Relaxed point defects in MgHgTe2 (R3m)

Each is one defect in a periodic cell, named by the atoms that it adds and removes. Nearby atoms may have rearranged, and its site needn't be the most stable one. Unless it was free, the lattice is the bulk crystal's, which may come from another functional.

Cu in place of one Hg atom (CuHg23Mg24Te48, charge -1), relaxed in r2SCAN+rVV10:
96
Lattice="13.7954 7.9648 0 13.7954 -7.9648 0 -4.5985 5.3099 -14.8699" pbc="T T T"
Te 4.597 0.004 -14.032
Te 9.18 0.013 -14.049
Te 13.793 0 -14.027
Te -2.296 3.985 -14.029
Te 2.303 3.978 -14.032
Te 6.899 3.983 -14.025
Te 11.502 3.986 -14.026
Te 16.096 3.98 -14.031
Te 20.691 3.979 -14.035
Te 4.597 7.938 -14.048
Te 9.204 7.971 -14.026
Te 13.815 7.974 -14.047
Hg 4.607 0 -11.203
Hg 9.191 0.004 -11.197
Hg 13.787 -0.007 -11.179
Hg -2.296 3.986 -11.183
Hg 2.309 3.974 -11.204
Hg 6.899 3.981 -11.198
Hg 11.497 3.987 -11.18
Hg 16.091 3.981 -11.186
Hg 20.696 3.986 -11.186
Hg 4.595 7.95 -11.199
Hg 9.201 7.974 -11.18
Hg 13.806 7.971 -11.199
Te 6.897 -1.325 -10.207
Te 11.485 -1.325 -10.199
Te 18.394 2.643 -10.225
Te 0.007 2.656 -10.215
Te 4.605 2.651 -10.213
Te 9.198 2.658 -10.212
Te 13.794 2.652 -10.206
Te 2.298 6.626 -10.214
Te 6.901 6.635 -10.217
Te 11.505 6.644 -10.211
Te 16.1 6.637 -10.218
Te 9.2 10.624 -10.199
Mg 6.951 -1.356 -7.391
Mg 11.431 -1.365 -7.383
Mg 16.074 -1.345 -7.411
Mg 4.617 2.641 -7.413
Mg 9.196 2.647 -7.408
Mg 13.773 2.643 -7.403
Mg 18.39 2.649 -7.42
Mg -0.003 2.659 -7.411
Mg 22.993 2.717 -7.386
Mg 6.894 6.643 -7.416
Mg 16.103 6.63 -7.416
Mg 11.497 6.659 -7.406
Te 13.779 -2.655 -6.574
Te 2.305 1.326 -6.591
Te 6.904 1.32 -6.571
Te 11.487 1.313 -6.574
Te 16.086 1.318 -6.591
Te 20.694 1.328 -6.595
Te 4.594 5.303 -6.591
Te 9.198 5.313 -6.591
Te 13.793 5.309 -6.589
Te 18.399 5.306 -6.595
Te 11.496 9.304 -6.575
Te 9.187 -2.658 -6.423
Cu 9.185 -2.662 -3.818
Hg 13.672 -2.701 -3.693
Hg 18.393 -2.657 -3.734
Hg 11.385 1.247 -3.696
Hg 2.331 1.325 -3.732
Hg 7.023 1.266 -3.691
Hg 16.091 1.325 -3.732
Hg 20.711 1.446 -3.725
Hg 25.307 1.469 -3.695
Hg 9.207 5.335 -3.731
Hg 13.797 5.31 -3.731
Hg 18.515 5.26 -3.723
Te 11.267 -3.848 -2.852
Te 20.911 4.098 -2.857
Te 16.065 -3.967 -2.798
Te 9.198 -0.267 -2.848
Te 4.62 -0.005 -2.796
Te 13.799 0.006 -2.787
Te 18.426 0.014 -2.801
Te 23.003 0.017 -2.799
Te 11.495 3.948 -2.797
Te 6.907 3.961 -2.796
Te 16.127 4.001 -2.802
Te 13.787 7.985 -2.796
Mg 6.911 -3.976 -0.084
Mg 11.48 -3.971 -0.077
Mg 9.2 -0.023 -0.076
Mg 16.092 -3.981 -0.01
Mg 0.001 0.004 -0.005
Mg 4.606 -0.002 -0.013
Mg 13.795 0.002 -0.002
Mg 18.399 0.004 -0.014
Mg 22.992 0.007 -0.016
Mg 6.9 3.978 -0.007
Mg 11.493 3.976 -0.009
Mg 16.103 3.984 -0.014

Cu in place of one Hg atom (CuHg23Mg24Te48, charge +1), relaxed in r2SCAN+rVV10:
96
Lattice="13.7954 7.9648 0 13.7954 -7.9648 0 -4.5985 5.3099 -14.8699" pbc="T T T"
Mg 16.092 1.32 -14.85
Mg 0.001 5.317 -14.857
Mg 13.815 5.328 -14.865
Mg 18.398 5.317 -14.862
Mg 11.516 9.312 -14.857
Mg 9.2 -2.643 -14.85
Mg 11.5 1.336 -14.847
Mg 9.212 5.323 -14.843
Mg 6.901 9.292 -14.848
Te 4.6 7.942 -14.05
Te 13.832 7.993 -14.063
Te 4.613 0.009 -14.032
Te 9.188 0.019 -14.04
Te 13.79 0.002 -14.005
Te -2.297 3.997 -14.013
Te 2.3 3.991 -14.026
Te 6.911 3.989 -14.028
Te 11.518 3.999 -14.025
Te 16.101 3.981 -14.03
Te 20.695 3.986 -14.027
Te 9.215 7.982 -14.022
Hg 4.619 -0.003 -11.2
Hg 9.193 -0.001 -11.201
Hg 13.777 -0.014 -11.167
Hg -2.291 3.995 -11.179
Hg 2.315 3.977 -11.2
Hg 6.909 3.979 -11.199
Hg 11.503 3.99 -11.187
Hg 16.091 3.981 -11.192
Hg 20.702 3.989 -11.188
Hg 4.598 7.949 -11.21
Hg 9.212 7.984 -11.184
Hg 13.818 7.978 -11.223
Te 6.903 -1.327 -10.198
Te 11.471 -1.324 -10.181
Te 18.393 2.645 -10.236
Te 0.006 2.661 -10.22
Te 4.608 2.654 -10.216
Te 9.203 2.658 -10.215
Te 13.792 2.653 -10.206
Te 2.295 6.633 -10.213
Te 6.903 6.642 -10.225
Te 16.101 6.644 -10.227
Te 11.513 6.655 -10.225
Te 9.198 10.635 -10.199
Mg 6.941 -1.355 -7.387
Mg 11.422 -1.379 -7.366
Mg 16.075 -1.341 -7.411
Mg 4.616 2.644 -7.412
Mg 9.194 2.649 -7.412
Mg 13.771 2.641 -7.404
Mg -0.001 2.659 -7.417
Mg 18.387 2.655 -7.435
Mg 23.002 2.711 -7.393
Mg 6.898 6.64 -7.423
Mg 16.09 6.637 -7.423
Mg 11.5 6.658 -7.417
Te 13.77 -2.656 -6.569
Te 2.302 1.332 -6.59
Te 6.907 1.317 -6.566
Te 11.475 1.299 -6.567
Te 16.084 1.322 -6.589
Te 20.694 1.341 -6.598
Te 4.594 5.311 -6.587
Te 9.202 5.317 -6.589
Te 13.787 5.306 -6.583
Te 18.39 5.308 -6.592
Te 11.495 9.309 -6.574
Te 9.169 -2.667 -6.395
Cu 9.22 -2.655 -3.796
Hg 18.41 -2.651 -3.754
Hg 2.321 1.331 -3.756
Hg 16.115 1.337 -3.76
Hg 20.753 1.442 -3.772
Hg 9.211 5.323 -3.755
Hg 18.51 5.29 -3.756
Hg 13.72 -2.698 -3.724
Hg 11.429 1.249 -3.731
Hg 7.005 1.259 -3.718
Hg 25.32 1.457 -3.732
Hg 13.804 5.316 -3.75
Te 20.908 4.137 -2.853
Te 16.075 -3.958 -2.784
Te 11.291 -3.846 -2.839
Te 9.183 -0.261 -2.829
Te 4.607 0.006 -2.788
Te 13.795 -0.001 -2.781
Te 18.446 0.048 -2.805
Te 23.011 0.032 -2.797
Te 11.489 3.938 -2.788
Te 6.909 3.956 -2.79
Te 16.135 4.008 -2.797
Te 13.779 7.991 -2.786
Mg 6.939 -3.955 -0.047
Mg 11.495 -3.966 -0.044
Mg 9.204 -0.024 -0.03

Cu in place of one Hg atom (CuHg23Mg24Te48, atomic moments summing to 0.7 μB), relaxed in r2SCAN+rVV10:
96
Lattice="13.7954 7.9648 0 13.7954 -7.9648 0 -4.5985 5.3099 -14.8699" pbc="T T T"
Mg 9.201 -2.646 -14.858
Mg 11.495 1.332 -14.86
Mg 0.006 5.313 -14.866
Mg 13.809 5.323 -14.866
Mg 18.398 5.317 -14.866
Mg 2.3 9.286 -14.858
Mg 6.899 9.288 -14.858
Mg 11.513 9.306 -14.866
Mg 9.206 5.317 -14.847
Te 4.599 7.939 -14.052
Te 13.828 7.987 -14.059
Te 4.605 0.007 -14.034
Te 9.182 0.016 -14.045
Te 13.791 0.001 -14.021
Te -2.294 3.993 -14.023
Te 2.302 3.986 -14.03
Te 6.906 3.987 -14.027
Te 11.512 3.991 -14.027
Te 16.1 3.98 -14.033
Te 20.696 3.982 -14.033
Te 9.212 7.977 -14.027
Hg 4.609 0.003 -11.2
Hg 9.194 0.005 -11.195
Hg 13.784 -0.007 -11.175
Hg -2.294 3.99 -11.181
Hg 2.309 3.975 -11.2
Hg 6.902 3.982 -11.195
Hg 11.5 3.991 -11.182
Hg 16.091 3.983 -11.189
Hg 20.699 3.988 -11.185
Hg 4.594 7.951 -11.201
Hg 9.204 7.977 -11.182
Hg 13.81 7.977 -11.207
Te 6.9 -1.323 -10.214
Te 11.482 -1.325 -10.199
Te 18.393 2.645 -10.239
Te 0.007 2.658 -10.223
Te 4.606 2.655 -10.222
Te 9.201 2.66 -10.221
Te 13.795 2.653 -10.214
Te 2.296 6.627 -10.222
Te 6.902 6.638 -10.229
Te 16.101 6.64 -10.23
Te 11.511 6.651 -10.225
Te 9.202 10.627 -10.21
Mg 11.429 -1.371 -7.39
Mg 6.938 -1.347 -7.404
Mg 16.072 -1.345 -7.422
Mg 4.616 2.645 -7.424
Mg 13.772 2.644 -7.415
Mg 0.001 2.657 -7.424
Mg 9.195 2.652 -7.421
Mg 18.384 2.652 -7.44
Mg 23 2.703 -7.405
Mg 6.895 6.634 -7.431
Mg 16.092 6.639 -7.432
Mg 11.501 6.66 -7.422
Te 13.77 -2.659 -6.577
Te 2.306 1.33 -6.594
Te 6.906 1.323 -6.575
Te 11.478 1.304 -6.579
Te 16.083 1.318 -6.597
Te 20.692 1.329 -6.614
Te 4.591 5.306 -6.594
Te 9.203 5.317 -6.595
Te 13.792 5.308 -6.591
Te 18.389 5.311 -6.609
Te 11.499 9.307 -6.58
Te 9.173 -2.667 -6.426
Cu 9.203 -2.657 -3.819
Hg 16.103 1.335 -3.754
Hg 20.738 1.434 -3.765
Hg 18.5 5.293 -3.756
Hg 13.699 -2.689 -3.718
Hg 18.4 -2.655 -3.748
Hg 11.416 1.249 -3.722
Hg 2.326 1.332 -3.749
Hg 7.004 1.273 -3.711
Hg 25.317 1.455 -3.718
Hg 9.21 5.33 -3.749
Hg 13.802 5.316 -3.745
Te 20.903 4.126 -2.855
Te 16.065 -3.961 -2.79
Te 11.278 -3.848 -2.844
Te 9.18 -0.266 -2.833
Te 4.611 0.005 -2.789
Te 13.796 0.002 -2.777
Te 18.437 0.036 -2.801
Te 23.01 0.025 -2.794
Te 11.491 3.94 -2.791
Te 6.911 3.961 -2.79
Te 16.134 4.004 -2.798
Te 13.788 7.989 -2.788
Mg 6.93 -3.96 -0.055
Mg 11.486 -3.966 -0.052
Mg 9.201 -0.025 -0.042
